Relaxed structures from a DFT study of the Σ59 (553)[1-10] symmetric tilt grain boundary in fluorite NiSi2

They can include metastable forms and reference structures, such as a clean host or a free molecule. Learned potentials proposed many of the starting structures, and made any amorphous part.

One form of the boundary (34 Ni and 68 Si atoms), relaxed in r2SCAN:
102
Lattice="3.8085 0 0 1.9043 14.627 0 0 0 24.7173" pbc="T T T"
Si 2.856 5.798 0.113
Ni 2.856 10.3 0.153
Si 0.952 0.105 0.312
Si 4.761 9.07 0.762
Ni 4.761 13.488 0.791
Si 2.856 3.384 1.035
Si 2.856 12.243 1.368
Ni 0.952 2.135 1.48
Si 2.856 0.881 1.946
Si 0.952 6.557 1.944
Ni 2.856 5.265 2.385
Si 2.856 9.77 2.526
Si 0.952 4.056 2.848
Ni 4.761 8.589 2.99
Si 4.761 12.918 3.11
Si 2.856 7.35 3.592
Ni 2.856 11.728 3.577
Si 0.952 1.623 3.74
Ni 2.856 0.418 4.148
Si 4.761 10.582 4.458
Si 2.856 13.753 4.535
Si 2.856 4.845 4.693
Ni 0.952 3.526 5.113
Si 2.856 2.326 5.443
Ni 2.856 6.848 5.786
Si 4.761 8.169 5.977
Si 0.952 5.547 6.277
Si 2.856 14.155 6.737
Ni 2.856 0.774 7.049
Si 4.761 10.954 6.967
Si 0.952 2.123 7.255
Ni 2.856 12.127 7.764
Si 2.856 7.707 7.866
Si 4.761 13.351 8.168
Ni 4.761 8.985 8.3
Si 0.952 4.779 8.55
Si 2.856 10.16 8.802
Si 2.856 1.372 9.209
Ni 2.856 5.903 9.312
Ni 0.952 2.648 9.583
Si 0.952 7.088 9.67
Si 2.856 12.717 9.938
Si 2.856 3.86 10.204
Ni 4.761 14.001 10.431
Si 4.761 9.505 10.578
Si 0.952 0.647 10.867
Ni 2.856 10.723 11.126
Si 2.856 6.385 11.483
Si 4.761 11.979 11.6
Si 0.952 3.132 11.933
Ni 4.761 7.624 12.003
Ni 2.856 4.327 12.511
Si 2.856 8.829 12.471
Si 4.761 14.522 12.67
Ni 0.952 1.139 13.149
Si 0.952 5.557 13.12
Si 2.856 11.243 13.393
Si 2.856 2.384 13.726
Ni 4.761 12.492 13.839
Si 4.761 8.07 14.303
Si 2.856 13.746 14.305
Ni 2.856 9.362 14.744
Si 2.856 4.857 14.884
Si 4.761 10.571 15.207
Ni 0.952 6.038 15.349
Si 0.952 1.709 15.468
Ni 2.856 2.899 15.935
Si 2.856 7.277 15.95
Si 4.761 13.004 16.099
Ni 2.856 14.209 16.507
Si 0.952 4.045 16.816
Si 2.856 0.874 16.893
Si 2.856 9.782 17.052
Ni 4.761 11.101 17.472
Si 2.856 12.301 17.802
Ni 2.856 7.779 18.145
Si 0.952 6.458 18.335
Si 4.761 9.08 18.636
Si 2.856 0.472 19.096
Si 0.952 3.673 19.326
Ni 2.856 13.853 19.408
Si 4.761 12.504 19.614
Ni 2.856 2.5 20.123
Si 2.856 6.92 20.225
Si 0.952 1.276 20.527
Ni 0.952 5.642 20.659
Si 4.761 9.848 20.908
Si 2.856 4.467 21.161
Si 2.856 13.255 21.567
Ni 2.856 8.724 21.67
Ni 4.761 11.979 21.941
Si 4.761 7.539 22.028
Si 2.856 1.91 22.297
Si 2.856 10.767 22.563
Ni 0.952 0.626 22.79
Si 0.952 5.122 22.937
Si 4.761 13.98 23.226
Ni 2.856 3.904 23.485
Si 2.856 8.242 23.842
Si 0.952 2.648 23.959
Si 4.761 11.495 24.292
Ni 0.952 7.003 24.361

One form of the boundary (68 Ni and 136 Si atoms), relaxed in r2SCAN:
204
Lattice="7.6171 0 0 1.9043 14.627 0 0 0 24.7246" pbc="T T T"
Ni 4.77 10.856 0.002
Si 2.865 0.752 0.227
Si 6.665 0.731 0.265
Si 2.858 9.609 0.511
Si 6.67 9.603 0.515
Ni 2.897 14.094 0.691
Ni 6.635 14.096 0.682
Si 4.762 3.845 1.047
Si 0.957 3.858 1.068
Si 8.571 12.871 1.117
Si 4.768 12.807 1.277
Si 2.858 7.128 1.496
Si 6.668 7.129 1.496
Ni 2.852 2.644 1.688
Ni 6.675 2.648 1.675
Ni 0.954 5.942 1.899
Ni 4.763 5.94 1.878
Si 0.953 1.358 2.083
Si 4.765 1.365 2.069
Si 8.571 10.24 2.197
Si 4.766 10.241 2.258
Si 2.864 4.806 2.648
Si 6.663 4.805 2.648
Ni 2.851 9.06 2.777
Ni 6.677 9.059 2.784
Si 2.892 13.452 2.965
Si 6.641 13.452 2.958
Ni 8.574 12.254 3.229
Si 4.763 7.786 3.291
Si 8.572 7.782 3.294
Ni 4.768 12.153 3.541
Si 2.857 2.027 3.946
Si 6.666 2.059 3.933
Si 2.81 11.013 3.98
Si 6.723 11.012 3.985
Ni 0.935 0.675 4.245
Ni 4.78 0.678 4.231
Si 2.859 5.577 4.915
Si 6.662 5.582 4.914
Si 4.765 14.105 4.865
Si 2.832 8.258 5.096
Si 6.694 8.256 5.098
Si 8.569 14.236 5.219
Ni 0.954 6.891 5.381
Ni 4.761 6.92 5.381
Si 8.577 11.819 5.433
Si 0.955 2.348 5.723
Si 4.753 2.344 5.718
Si 4.764 11.485 5.871
Ni 2.858 3.517 6.041
Ni 6.658 3.531 6.039
Si 0.955 4.856 6.455
Si 4.755 4.872 6.467
Si 2.836 10.167 6.669
Si 6.692 10.167 6.673
Ni 0.887 0.336 6.805
Ni 4.822 0.327 6.79
Ni 4.755 13.394 6.996
Si 2.858 1.433 7.341
Si 6.659 1.541 7.354
Ni 8.576 11.43 7.544
Si 4.757 7.3 7.638
Si 8.569 7.333 7.627
Si 2.735 12.921 7.949
Si 6.785 12.909 7.923
Si 2.851 3.941 8.3
Si 6.665 3.964 8.306
Ni 2.894 8.518 8.393
Ni 6.622 8.518 8.392
Si 4.757 9.805 8.741
Ni 4.754 5.149 8.796
Ni 0.952 5.194 8.768
Si 8.566 9.623 8.859
Si 4.78 0.716 9.046
Si 0.925 0.719 9.062
Si 2.865 6.445 9.26
Si 6.65 6.447 9.26
Si 4.752 12.222 9.33
Ni 2.853 1.979 9.585
Ni 6.662 2.005 9.611
Si 8.571 12.113 9.746
Si 0.956 3.249 10.049
Si 4.75 3.232 10.083
Ni 6.667 13.348 10.296
Ni 2.843 13.37 10.346
Si 2.875 9.058 10.552
Si 6.64 9.055 10.551
Si 4.77 14.598 10.789
Si 8.549 14.624 10.811
Si 0.95 5.725 11.028
Si 4.755 5.707 11.054
Ni 4.758 10.314 11.131
Ni 8.563 10.256 11.164
Ni 2.856 6.93 11.555
Ni 6.656 6.926 11.554
Si 2.848 11.47 11.684
Si 6.665 11.474 11.684
Si 2.862 2.505 11.821
Si 6.652 2.522 11.843
Si 4.757 8.184 12.077
Si 8.564 8.157 12.094
Ni 0.954 3.781 12.307
Ni 4.751 3.771 12.364
Si 2.856 13.896 12.627
Si 6.657 13.875 12.589
Si 2.851 5.024 12.877
Si 6.663 5.018 12.874
Ni 2.887 0.531 13.044
Ni 6.625 0.533 13.054
Si 4.76 10.782 13.41
Si 8.565 10.769 13.431
Si 0.95 1.756 13.479
Si 4.754 1.82 13.64
Si 2.853 7.498 13.859
Si 6.663 7.499 13.858
Ni 2.846 11.979 14.038
Ni 6.669 11.983 14.051
Ni 4.758 8.687 14.24
Ni 8.567 8.685 14.261
Si 4.756 13.262 14.431
Si 8.568 13.269 14.445
Si 0.95 4.387 14.559
Si 4.755 4.386 14.62
Si 2.858 9.822 15.01
Si 6.657 9.821 15.011
Ni 2.845 5.568 15.147
Ni 6.67 5.567 15.139
Si 2.88 1.175 15.321
Si 6.629 1.175 15.327
Ni 0.947 2.373 15.592
Si 0.949 6.845 15.656
Si 4.759 6.841 15.653
Ni 4.753 2.473 15.904
Si 2.799 3.615 16.347
Si 6.711 3.614 16.342
Si 2.855 12.568 16.295
Si 6.665 12.6 16.308
Ni 4.742 13.949 16.593
Ni 8.586 13.952 16.608
Si 4.757 0.522 17.228
Si 2.859 9.045 17.276
Si 6.662 9.05 17.278
Si 2.828 6.371 17.46
Si 6.69 6.369 17.459
Si 0.953 0.391 17.581
Ni 4.761 7.707 17.744
Ni 8.567 7.736 17.743
Si 0.945 2.808 17.795
Si 4.769 12.283 18.081
Si 8.567 12.279 18.085
Si 4.758 3.142 18.234
Ni 2.863 11.096 18.401
Ni 6.663 11.11 18.403
Si 4.766 9.755 18.829
Si 8.567 9.771 18.818
Si 2.829 4.46 19.035
Si 6.685 4.46 19.031
Ni 4.699 14.3 19.152
Ni 8.635 14.291 19.167
Ni 4.766 1.233 19.358
Si 2.862 13.086 19.716
Si 6.664 13.194 19.703
Ni 0.946 3.197 19.906
Si 0.953 7.294 19.989
Si 4.764 7.327 20.001
Si 2.736 1.718 20.285
Si 6.787 1.706 20.311
Si 2.856 10.663 20.668
Si 6.671 10.686 20.662
Ni 2.9 6.109 20.754
Ni 6.627 6.109 20.755
Si 4.764 4.822 21.104
Ni 8.569 9.433 21.13
Si 0.955 5.004 21.222
Ni 4.767 9.478 21.158
Si 4.741 13.911 21.408
Si 8.596 13.908 21.425
Si 2.872 8.18 21.623
Si 6.656 8.182 21.622
Si 4.769 2.405 21.692
Ni 6.669 12.648 21.947
Ni 2.86 12.622 21.974
Si 0.95 2.514 22.108
Si 4.771 11.395 22.445
Si 8.566 11.378 22.412
Ni 2.855 1.279 22.658
Ni 6.678 1.257 22.708
Si 2.882 5.572 22.914
Si 6.647 5.569 22.915
Si 0.972 0.003 23.173
Si 4.752 0.029 23.152
Si 4.767 8.92 23.416
Si 8.572 8.902 23.391
Ni 4.763 4.313 23.493
Ni 0.958 4.371 23.526
Ni 2.865 7.701 23.916
Ni 6.665 7.697 23.917
Si 2.856 3.153 24.046
Si 6.674 3.157 24.046
Si 2.87 12.105 24.205
Si 6.66 12.122 24.183
Si 4.764 6.443 24.44
Si 0.957 6.47 24.457
Ni 8.567 10.846 24.669

One form of the boundary (34 Ni and 68 Si atoms), relaxed in r2SCAN:
102
Lattice="3.8085 0 0 1.9043 14.627 0 0 0 24.7872" pbc="T T T"
Si 2.856 0.898 0.215
Si 2.856 9.761 0.598
Ni 2.856 14.265 0.621
Si 0.952 4.022 1.089
Si 4.761 13.029 1.139
Si 2.856 7.287 1.609
Ni 2.856 2.794 1.673
Ni 0.952 6.09 1.989
Si 0.952 1.506 2.056
Si 4.761 10.393 2.274
Si 2.856 4.924 2.707
Ni 2.856 9.231 2.893
Si 2.856 13.627 2.878
Ni 4.761 12.421 3.286
Si 4.761 7.947 3.398
Si 2.856 2.177 3.943
Si 2.856 11.244 4.032
Ni 0.952 0.804 4.214
Si 2.856 5.648 4.989
Si 4.761 14.346 5.12
Si 2.856 8.385 5.2
Ni 0.952 6.977 5.452
Si 4.761 12.009 5.514
Si 0.952 2.386 5.766
Ni 2.856 3.563 6.09
Si 0.952 4.9 6.514
Ni 0.952 0.284 6.754
Si 2.856 10.074 7.008
Si 2.856 1.462 7.334
Ni 4.761 11.348 7.566
Si 0.952 7.197 7.742
Si 2.856 12.731 7.906
Si 2.856 3.854 8.37
Ni 2.856 8.296 8.539
Ni 0.952 5.05 8.871
Si 4.761 9.513 8.871
Si 0.952 0.565 9.021
Si 2.856 6.271 9.419
Ni 2.856 1.85 9.607
Si 4.761 12.015 9.727
Si 0.952 3.096 10.106
Ni 2.856 13.232 10.324
Si 2.856 8.884 10.668
Si 4.761 14.468 10.774
Si 0.952 5.587 11.141
Ni 4.761 10.147 11.186
Ni 2.856 6.783 11.711
Si 2.856 11.337 11.697
Si 2.856 2.374 11.849
Si 4.761 8.046 12.213
Ni 0.952 3.632 12.389
Si 2.856 13.729 12.609
Ni 2.856 0.362 13.014
Si 2.856 4.866 12.992
Si 0.952 1.598 13.533
Si 4.761 10.605 13.482
Si 2.856 7.34 14.003
Ni 2.856 11.833 14.067
Ni 4.761 8.537 14.383
Si 4.761 13.121 14.45
Si 0.952 4.234 14.667
Si 2.856 9.703 15.101
Si 2.856 1 15.271
Ni 2.856 5.396 15.286
Ni 0.952 2.206 15.68
Si 0.952 6.68 15.791
Si 2.856 12.45 16.336
Si 2.856 3.383 16.426
Ni 4.761 13.823 16.608
Si 2.856 8.979 17.383
Si 0.952 0.281 17.514
Si 2.856 6.242 17.594
Ni 4.761 7.65 17.846
Si 0.952 2.618 17.908
Si 4.761 12.241 18.159
Ni 2.856 11.064 18.484
Si 4.761 9.727 18.908
Ni 4.761 14.343 19.148
Si 2.856 4.553 19.401
Si 2.856 13.165 19.727
Ni 0.952 3.279 19.959
Si 4.761 7.43 20.136
Si 2.856 1.896 20.299
Si 2.856 10.773 20.764
Ni 2.856 6.331 20.933
Si 0.952 5.114 21.265
Ni 4.761 9.577 21.265
Si 4.761 14.062 21.414
Si 2.856 8.356 21.813
Ni 2.856 12.777 22.001
Si 0.952 2.612 22.121
Si 4.761 11.531 22.499
Ni 2.856 1.395 22.717
Si 2.856 5.743 23.062
Si 0.952 0.159 23.168
Si 4.761 9.04 23.534
Ni 0.952 4.48 23.579
Si 2.856 3.29 24.091
Ni 2.856 7.844 24.104
Si 2.856 12.253 24.243
Si 0.952 6.581 24.606
Ni 4.761 10.995 24.783

One form of the boundary (34 Ni and 68 Si atoms), relaxed in r2SCAN:
102
Lattice="3.8085 0 0 1.9043 14.627 0 0 0 24.5355" pbc="T T T"
Si 2.856 5.822 0.17
Ni 2.856 10.369 0.228
Si 0.952 0.185 0.328
Si 4.761 9.141 0.84
Ni 4.761 13.545 0.834
Si 2.856 3.41 1.097
Si 2.856 12.301 1.445
Ni 0.952 2.175 1.563
Si 2.856 0.923 2.015
Si 0.952 6.609 2.05
Ni 2.856 5.292 2.456
Si 2.856 9.829 2.564
Si 0.952 4.093 2.933
Ni 4.761 8.664 3.056
Si 4.761 12.992 3.134
Si 2.856 7.406 3.663
Ni 2.856 11.782 3.723
Si 0.952 1.681 3.808
Ni 2.856 0.431 4.222
Si 4.761 10.532 4.579
Si 2.856 13.858 4.632
Si 2.856 4.896 4.778
Ni 0.952 3.543 5.206
Si 2.856 2.317 5.549
Ni 2.856 6.931 5.861
Si 2.856 11.628 6.049
Si 4.761 8.3 6.189
Si 0.952 5.603 6.338
Si 2.856 13.986 6.922
Ni 2.856 0.6 7.04
Ni 4.761 10.858 6.981
Si 0.952 2.016 7.303
Si 2.856 7.721 7.973
Si 4.761 12.956 8.062
Ni 4.761 8.949 8.472
Si 0.952 4.762 8.582
Si 2.856 10.313 8.607
Si 2.856 1.317 9.18
Ni 2.856 5.86 9.34
Ni 0.952 2.61 9.563
Si 0.952 7.054 9.724
Si 2.856 12.623 9.769
Si 2.856 3.799 10.192
Ni 4.761 13.895 10.342
Si 4.761 9.481 10.657
Si 0.952 0.564 10.806
Ni 2.856 10.719 11.098
Si 2.856 6.338 11.508
Si 4.761 11.94 11.591
Si 0.952 3.076 11.891
Ni 4.761 7.561 12.042
Si 2.856 8.805 12.437
Ni 2.856 4.258 12.496
Si 4.761 14.442 12.596
Ni 0.952 1.082 13.102
Si 0.952 5.486 13.107
Si 2.856 11.217 13.365
Si 2.856 2.326 13.713
Ni 4.761 12.452 13.831
Si 4.761 8.018 14.318
Si 2.856 13.704 14.283
Ni 2.856 9.335 14.723
Si 2.856 4.798 14.832
Si 4.761 10.534 15.201
Ni 0.952 5.963 15.324
Si 0.952 1.635 15.402
Si 2.856 7.221 15.931
Ni 2.856 2.845 15.991
Si 4.761 12.946 16.075
Ni 2.856 14.196 16.49
Si 0.952 4.095 16.847
Si 2.856 0.769 16.899
Si 2.856 9.731 17.045
Ni 4.761 11.084 17.474
Si 2.856 12.31 17.816
Ni 2.856 7.696 18.129
Si 2.856 2.999 18.317
Si 0.952 6.327 18.456
Si 4.761 9.024 18.606
Si 2.856 0.641 19.19
Ni 0.952 3.769 19.249
Ni 2.856 14.027 19.308
Si 4.761 12.611 19.571
Si 2.856 6.906 20.241
Si 0.952 1.671 20.33
Ni 0.952 5.678 20.74
Si 4.761 9.865 20.849
Si 2.856 4.314 20.875
Si 2.856 13.31 21.447
Ni 2.856 8.767 21.608
Ni 4.761 12.017 21.831
Si 2.856 2.004 22.037
Si 4.761 7.573 21.992
Si 2.856 10.828 22.46
Ni 0.952 0.732 22.609
Si 0.952 5.146 22.925
Si 4.761 14.063 23.074
Ni 2.856 3.908 23.366
Si 2.856 8.289 23.775
Si 0.952 2.687 23.859
Si 4.761 11.551 24.159
Ni 0.952 7.066 24.31

One form of the boundary (70 Ni and 140 Si atoms), relaxed in r2SCAN:
210
Lattice="7.6171 0 0 -1.9043 14.627 0 0 0 25.2089" pbc="T T T"
Ni -0.901 10.288 0.148
Ni 2.917 10.268 0.107
Si 2.92 5.758 0.197
Si 6.728 5.75 0.173
Si 0.999 0.084 0.384
Si 4.828 0.069 0.394
Si 1.009 9.037 0.7
Si 4.821 9.044 0.736
Ni 0.996 13.46 0.815
Ni 4.831 13.432 0.851
Si 2.915 3.302 1.211
Si 6.735 3.302 1.172
Si 2.903 12.21 1.347
Si -0.884 12.204 1.43
Ni 4.833 2.058 1.638
Ni 1.011 2.047 1.666
Si 1.021 6.459 1.888
Si 4.822 6.471 1.926
Si 2.926 0.798 2.088
Si 6.722 0.788 2.097
Si 2.917 9.743 2.409
Ni 2.916 5.236 2.512
Ni 6.729 5.23 2.484
Si -0.877 9.766 2.455
Ni 1.027 8.514 2.918
Si 1.009 4 2.984
Si 4.822 4.001 2.973
Ni 4.833 8.528 2.982
Si 1.01 12.951 3.132
Si 4.829 12.92 3.156
Ni 2.897 11.712 3.534
Si -0.842 7.282 3.581
Si 2.904 7.294 3.604
Ni -0.86 11.696 3.722
Si 1 1.561 3.921
Si 4.813 1.56 3.908
Ni 2.925 0.342 4.318
Ni 6.702 0.327 4.324
Si 4.716 10.461 4.408
Si 1.104 10.414 4.543
Si -0.889 13.713 4.734
Si 2.881 4.804 4.839
Si 6.715 4.779 4.82
Si 2.909 13.598 4.756
Ni 4.792 3.519 5.25
Si 4.912 7.907 5.199
Ni 0.99 3.496 5.258
Si 0.948 8.073 5.273
Si 2.893 2.285 5.593
Si 6.693 2.285 5.595
Ni -0.882 6.821 5.872
Ni 2.844 6.878 5.876
Si -0.942 11.092 5.906
Ni 2.917 11.128 5.878
Si 0.984 5.541 6.444
Si 4.79 5.561 6.423
Si 3.54 9.107 6.525
Si -0.97 14.218 6.946
Si 2.829 14.193 6.96
Ni 2.844 0.818 7.278
Ni 6.639 0.813 7.273
Si 1.081 10.868 7.329
Si 0.941 2.178 7.43
Si 4.749 2.17 7.447
Si 4.68 11.076 7.455
Si -0.99 7.793 8.033
Ni -0.962 12.193 7.997
Si 2.674 7.696 8.171
Ni 2.825 12.262 8.151
Si 0.913 13.454 8.478
Si 4.749 13.478 8.483
Si 4.711 4.823 8.744
Ni 4.647 9.09 8.654
Si 0.889 4.814 8.754
Ni 0.884 9.075 8.787
Si -1.026 10.22 9.198
Si 2.766 10.282 9.316
Si 2.815 1.392 9.452
Si 6.615 1.394 9.45
Ni 2.801 5.907 9.532
Ni 6.603 5.928 9.529
Ni 0.902 2.669 9.781
Ni 4.716 2.68 9.796
Si 0.864 7.118 9.942
Si 4.704 7.144 9.867
Si -0.991 12.754 10.233
Si 2.801 12.782 10.321
Si 2.802 3.867 10.418
Si 6.615 3.884 10.434
Ni 4.73 14.041 10.733
Ni 0.888 14.057 10.746
Si 4.688 9.589 10.914
Si 0.88 9.594 10.985
Si 4.718 0.698 11.134
Si 0.897 0.711 11.153
Ni -1.034 10.819 11.513
Ni 2.797 10.823 11.58
Si 2.795 6.44 11.693
Si 6.602 6.422 11.703
Si 0.878 12.068 11.991
Si 4.703 12.076 12.01
Si 0.898 3.147 12.144
Si 4.706 3.148 12.151
Ni 4.701 7.675 12.222
Ni 0.888 7.658 12.276
Ni 2.796 4.359 12.711
Ni 6.614 4.339 12.752
Si -1.015 8.877 12.778
Si 2.793 8.869 12.801
Si 4.714 14.543 12.989
Si 0.884 14.558 12.999
Si 0.892 5.583 13.34
Si 4.704 5.59 13.304
Ni 4.717 1.167 13.419
Ni 0.882 1.195 13.455
Si -1.022 11.325 13.777
Si 2.798 11.325 13.815
Si 2.81 2.417 13.951
Si 6.597 2.423 14.034
Ni 0.88 12.569 14.242
Ni 4.702 12.58 14.271
Si 0.891 8.156 14.531
Si 4.692 8.168 14.492
Si -1.01 13.839 14.701
Si 2.787 13.829 14.693
Si 2.796 4.884 15.014
Si 6.589 4.861 15.059
Ni -1.017 9.397 15.088
Ni 2.797 9.391 15.117
Ni 4.685 6.113 15.522
Ni 0.88 6.099 15.587
Si 0.89 10.626 15.578
Si 4.704 10.627 15.588
Si 4.702 1.676 15.737
Si 0.884 1.707 15.76
Ni 2.816 2.915 16.139
Si 2.808 7.333 16.208
Si 6.555 7.345 16.186
Ni 6.573 2.931 16.326
Si 0.9 13.067 16.513
Si 4.713 13.066 16.526
Ni -0.99 14.3 16.929
Ni 2.788 14.285 16.922
Si 0.997 4.166 17.012
Si 4.609 4.213 17.147
Si 6.602 0.914 17.338
Si 2.804 1.029 17.361
Si -1.002 9.848 17.424
Si 2.832 9.823 17.443
Si 0.801 6.72 17.804
Si 4.765 6.554 17.877
Ni 0.921 11.108 17.854
Ni 4.722 11.131 17.862
Si -0.98 12.342 18.199
Si 2.82 12.342 18.197
Ni 2.796 3.499 18.482
Si 6.655 3.535 18.511
Ni 2.869 7.749 18.481
Ni 6.595 7.806 18.476
Si 0.923 9.066 19.028
Si 4.729 9.086 19.048
Si 2.172 5.52 19.129
Si 6.683 0.409 19.55
Si 2.884 0.434 19.564
Si 4.632 3.759 19.933
Ni -0.926 13.814 19.877
Ni 2.869 13.809 19.882
Si 4.772 12.449 20.034
Si 1.033 3.551 20.06
Si 0.963 12.457 20.051
Ni 6.674 2.434 20.601
Si 6.702 6.834 20.638
Ni 2.887 2.365 20.756
Si 3.039 6.931 20.775
Si 0.964 1.149 21.087
Si 4.8 1.173 21.083
Ni 1.066 5.537 21.258
Si 1.001 9.804 21.348
Ni 4.828 5.552 21.391
Si 4.824 9.813 21.358
Si 6.739 4.407 21.802
Si 2.947 4.345 21.921
Ni -0.89 8.699 22.134
Ni 2.912 8.72 22.136
Si -0.902 13.233 22.055
Si 2.898 13.235 22.056
Ni 0.997 11.947 22.401
Ni 4.811 11.958 22.385
Si 1.008 7.483 22.471
Si 4.849 7.509 22.546
Si 6.704 1.873 22.838
Si 2.912 1.845 22.925
Si -0.903 10.743 23.038
Si 2.911 10.76 23.022
Ni 0.983 0.586 23.337
Ni 4.825 0.57 23.351
Si 1.025 5.038 23.519
Si 4.833 5.033 23.59
Si 0.994 13.929 23.738
Si 4.816 13.916 23.757
Ni 6.747 3.808 24.117
Ni 2.916 3.804 24.185
Si -0.889 8.205 24.308
Si 2.918 8.187 24.297
Si 1.01 2.551 24.614
Si 4.835 2.559 24.596
Si 4.815 11.48 24.749
Ni 1.012 6.952 24.826
Si 1.007 11.479 24.756
Ni 4.825 6.969 24.88

The cleaved cell (34 Ni and 68 Si atoms), relaxed in r2SCAN:
102
Lattice="3.8085 0 0 1.9043 14.627 0 0 0 37.7173" pbc="T T F"
Si 2.857 14.444 6.73
Ni 2.857 1.016 7.283
Si 4.762 11.083 7.375
Si 0.953 2.286 7.711
Ni 2.857 12.322 7.809
Si 2.857 7.813 8.11
Si 4.762 13.573 8.248
Ni 4.762 9.053 8.549
Si 0.953 4.526 8.676
Si 2.857 10.303 8.949
Ni 2.857 5.803 9.235
Si 2.857 1.452 9.44
Si 0.953 7.044 9.718
Si 2.857 12.773 10.031
Ni 0.953 2.617 10.102
Si 2.857 3.893 10.483
Ni 4.762 14.008 10.574
Si 4.762 9.52 10.781
Si 0.953 0.604 11.142
Ni 2.857 10.778 11.254
Si 2.857 6.331 11.498
Si 4.762 12.006 11.751
Ni 4.762 7.562 12.085
Si 0.953 3.166 12.287
Si 2.857 8.818 12.539
Ni 2.857 4.418 12.783
Si 4.762 14.525 12.836
Ni 0.953 1.114 13.414
Si 0.953 5.601 13.395
Si 2.857 11.261 13.514
Si 2.857 2.391 13.918
Ni 4.762 12.502 13.997
Si 4.762 8.036 14.403
Si 2.857 13.731 14.516
Ni 2.857 9.337 14.813
Si 2.857 4.897 15.125
Si 4.762 10.561 15.306
Si 0.953 1.692 15.681
Ni 0.953 6.069 15.71
Ni 2.857 2.903 16.112
Si 2.857 7.33 16.093
Si 4.762 13.021 16.25
Ni 2.857 14.207 16.716
Si 0.953 3.986 17.018
Si 2.857 0.875 17.082
Si 2.857 9.81 17.133
Ni 4.762 11.099 17.561
Si 2.857 12.279 17.945
Si 0.953 6.513 18.341
Ni 2.857 7.843 18.271
Si 4.762 9.116 18.743
Si 2.857 0.415 19.266
Si 0.953 3.559 19.483
Ni 2.857 13.802 19.568
Si 4.762 12.458 19.748
Ni 2.857 2.414 20.313
Si 2.857 6.855 20.279
Si 0.953 1.202 20.716
Ni 0.953 5.595 20.67
Si 4.762 9.88 20.996
Si 2.857 4.424 21.245
Ni 2.857 8.726 21.687
Si 2.857 13.235 21.734
Si 4.762 7.512 22.011
Ni 4.762 11.962 22.083
Si 2.857 1.841 22.483
Si 2.857 10.751 22.667
Ni 0.953 0.57 22.991
Si 0.953 5.071 22.968
Si 4.762 13.937 23.428
Ni 2.857 3.869 23.601
Si 2.857 8.254 23.859
Si 0.953 2.606 24.134
Ni 0.953 6.985 24.292
Si 4.762 11.5 24.419
Si 2.857 5.792 24.865
Ni 2.857 10.304 24.977
Si 0.953 0.074 25.239
Si 4.762 9.032 25.451
Ni 4.762 13.445 25.722
Si 2.857 3.34 25.879
Si 2.857 12.216 26.299
Ni 0.953 2.103 26.398
Si 0.953 6.5 26.567
Si 2.857 0.835 26.92
Ni 2.857 5.29 27.14
Si 2.857 9.786 27.29
Ni 4.762 8.505 27.633
Si 0.953 4.061 27.668
Si 4.762 12.928 28.063
Si 2.857 7.338 28.291
Ni 2.857 11.683 28.557
Si 0.953 1.591 28.725
Ni 2.857 0.353 29.144
Si 4.762 10.404 29.1
Si 2.857 4.836 29.454
Si 2.857 13.735 29.633
Ni 0.953 3.591 29.893
Si 4.762 8.156 30.018
Si 2.857 2.365 30.326
Ni 2.857 6.89 30.446
Si 0.953 5.698 30.987
